Relaxed structures: P63/mmc Ti2AlN(0001) on Fd-3m ZrMo2(111)

3 cells of Ti2AlN(0001) on 1 of ZrMo2(111), with [01-10] along [10-1]; the film is strained by +4.1% and +4.1% in the plane and −2.2% along its normal. The learned potential PET-MAD placed the film on the substrate, for up to three pairs of terminations. DFT then relaxed up to 6 Å on each side of the interface, with the rest of the substrate held and the rest of the film rigid, and the same atoms of each slab alone.

The interface (6 Al, 12 Mo, 6 N, 12 Ti and 6 Zr atoms), relaxed in r2SCAN+rVV10:
42
Lattice="5.3648 0 0 -2.6824 4.6461 0 0 0 38.4" pbc="T T F"
Zr 2.689 1.557 6.989
Mo -2.678 4.645 7.462
Zr 0.008 3.098 7.928
Mo 1.349 0.776 9.527
Mo 4.027 0.776 9.531
Mo 2.687 3.094 9.529
Zr 0.002 3.099 11.161
Mo 2.683 1.549 11.687
Zr 0 0 12.24
Mo 2.68 0.004 13.877
Mo 1.343 2.321 13.873
Mo 4.019 2.323 13.877
Zr 5.364 0.001 15.521
Mo 0.001 3.097 16.032
Zr 2.681 1.549 16.656
Mo 0.013 1.534 18.212
Mo -1.356 3.864 18.211
Mo 1.348 3.883 18.212
Ti 2.684 1.537 20.193
Ti 2.682 4.639 20.526
Ti 0.006 3.087 20.556
N 1.798 0.004 21.597
N 4.458 1.54 21.597
N 1.8 3.075 21.598
Ti 3.562 0.028 22.692
Ti 0.939 1.537 22.692
Ti 3.558 3.06 22.692
Al 2.687 1.542 24.903
Al 0.005 3.091 24.903
Al -2.678 4.64 24.903
Ti 0.898 1.541 27.082
Ti 3.58 3.089 27.082
Ti 0.898 4.638 27.082
N -0.89 1.541 28.188
N 1.793 3.09 28.188
N -0.89 4.638 28.188
Ti 2.689 1.538 29.317
Ti 0.006 3.087 29.317
Ti -2.676 4.636 29.317
Al 0.911 1.536 31.508
Al -1.771 3.085 31.508
Al 0.911 4.634 31.508

The strained slab of P63/mmc Ti2AlN(0001) alone (6 Al, 6 N and 12 Ti atoms), relaxed in r2SCAN+rVV10:
24
Lattice="5.3648 0 0 -2.6824 4.6461 0 0 0 24" pbc="T T F"
Ti 2.685 1.541 6.477
Ti 0.003 3.09 6.477
Ti 2.685 4.639 6.477
N 4.473 1.541 7.55
N 1.79 3.09 7.55
N -0.892 4.638 7.55
Ti 0.896 1.541 8.678
Ti 3.578 3.089 8.678
Ti 0.896 4.638 8.678
Al 2.686 1.544 10.887
Al 0.003 3.093 10.887
Al -2.679 4.641 10.887
Ti 0.896 1.542 13.066
Ti 3.579 3.091 13.066
Ti 0.896 4.64 13.066
N -0.891 1.543 14.172
N 1.792 3.091 14.172
N -0.891 4.64 14.172
Ti 2.687 1.54 15.301
Ti 0.005 3.089 15.301
Ti -2.677 4.638 15.301
Al 0.91 1.538 17.492
Al -1.773 3.087 17.492
Al 0.91 4.636 17.492

The interface (6 Al, 12 Mo, 6 N, 12 Ti and 6 Zr atoms), relaxed in r2SCAN+rVV10:
42
Lattice="5.3648 0 0 -2.6824 4.6461 0 0 0 38.4" pbc="T T F"
Zr 2.689 1.557 7.044
Mo -2.678 4.645 7.518
Zr 0.008 3.098 7.983
Mo 1.349 0.776 9.583
Mo 4.027 0.776 9.587
Mo 2.687 3.094 9.585
Zr 0.002 3.099 11.216
Mo 2.683 1.549 11.743
Zr 0 0 12.296
Mo 2.68 0.004 13.939
Mo 1.342 2.318 13.941
Mo 4.016 2.321 13.938
Zr 2.678 4.644 15.588
Mo -0.003 3.093 16.107
Zr 2.678 1.544 16.692
Mo 0.014 1.527 18.296
Mo -1.368 3.856 18.288
Mo 1.341 3.882 18.292
Al 2.681 1.538 19.742
Al -0.011 3.096 20.483
Al 2.684 4.629 20.483
Ti 3.568 0.011 22.584
Ti 0.913 1.544 22.581
Ti 3.568 3.076 22.588
N -0.879 1.541 23.689
N 1.78 3.103 23.688
N -0.901 4.628 23.688
Ti 2.68 1.539 24.801
Ti -0.001 3.087 24.805
Ti 2.68 4.637 24.806
Al 0.894 1.54 27.005
Al 3.576 3.088 27.005
Al 0.893 4.637 27.005
Ti 2.679 1.54 29.207
Ti -0.004 3.089 29.207
Ti 2.679 4.637 29.207
N 4.465 1.541 30.292
N 1.783 3.09 30.292
N -0.899 4.638 30.292
Ti 0.89 1.537 31.381
Ti 3.572 3.086 31.381
Ti 0.89 4.635 31.381

The strained slab of P63/mmc Ti2AlN(0001) alone (6 Al, 6 N and 12 Ti atoms), relaxed in r2SCAN+rVV10:
24
Lattice="5.3648 0 0 -2.6824 4.6461 0 0 0 24" pbc="T T F"
Al 2.684 1.537 6.512
Al 0.001 3.086 6.512
Al 2.684 4.635 6.512
Ti 0.893 1.535 8.685
Ti 3.575 3.084 8.685
Ti 0.893 4.632 8.685
N 4.47 1.535 9.814
N 1.788 3.084 9.814
N -0.895 4.633 9.814
Ti 2.681 1.533 10.921
Ti -0.001 3.082 10.921
Ti 2.681 4.63 10.921
Al 0.894 1.533 13.115
Al 3.577 3.082 13.115
Al 0.894 4.63 13.115
Ti 2.679 1.533 15.317
Ti -0.003 3.082 15.317
Ti 2.679 4.63 15.317
N 4.466 1.534 16.401
N 1.784 3.083 16.401
N -0.899 4.631 16.401
Ti 0.891 1.53 17.491
Ti 3.573 3.079 17.491
Ti 0.891 4.628 17.491

The interface (6 Al, 12 Mo, 6 N, 12 Ti and 6 Zr atoms), relaxed in r2SCAN+rVV10:
42
Lattice="5.3648 0 0 -2.6824 4.6461 0 0 0 38.4" pbc="T T F"
Mo 1.292 0.746 7.3
Mo 4.067 0.745 7.296
Mo 2.677 3.151 7.308
Zr -0.001 3.099 8.752
Mo 2.682 1.55 9.337
Zr 5.362 0.002 9.893
Mo -1.34 2.323 11.487
Mo 1.339 2.323 11.487
Mo -0.002 4.641 11.484
Zr 0 0 13.13
Mo 0.001 3.096 13.671
Zr 2.683 1.549 14.226
Mo 0.002 1.551 15.852
Mo -1.333 3.868 15.854
Mo 1.341 3.868 15.853
Zr 2.688 1.546 17.499
Mo -2.675 4.643 18.027
Zr 0.007 3.094 18.539
Al 1.388 0.707 20.192
Al 4.071 0.841 20.189
Al 2.611 3.091 20.19
Ti 0.018 3.086 22.173
Ti 2.694 1.54 22.474
Ti -2.669 4.635 22.507
N 0.901 1.55 23.528
N -1.76 3.084 23.525
N 0.898 4.625 23.526
Ti -0.868 1.568 24.636
Ti 1.763 3.083 24.636
Ti -0.86 4.601 24.636
Al 2.695 1.535 26.842
Al 0.013 3.084 26.842
Al -2.669 4.633 26.842
Ti -0.884 1.535 29.044
Ti 1.798 3.084 29.044
Ti -0.884 4.633 29.044
N 0.902 1.536 30.129
N -1.78 3.085 30.129
N 0.902 4.634 30.129
Ti 2.692 1.532 31.218
Ti 0.01 3.081 31.218
Ti -2.673 4.63 31.218
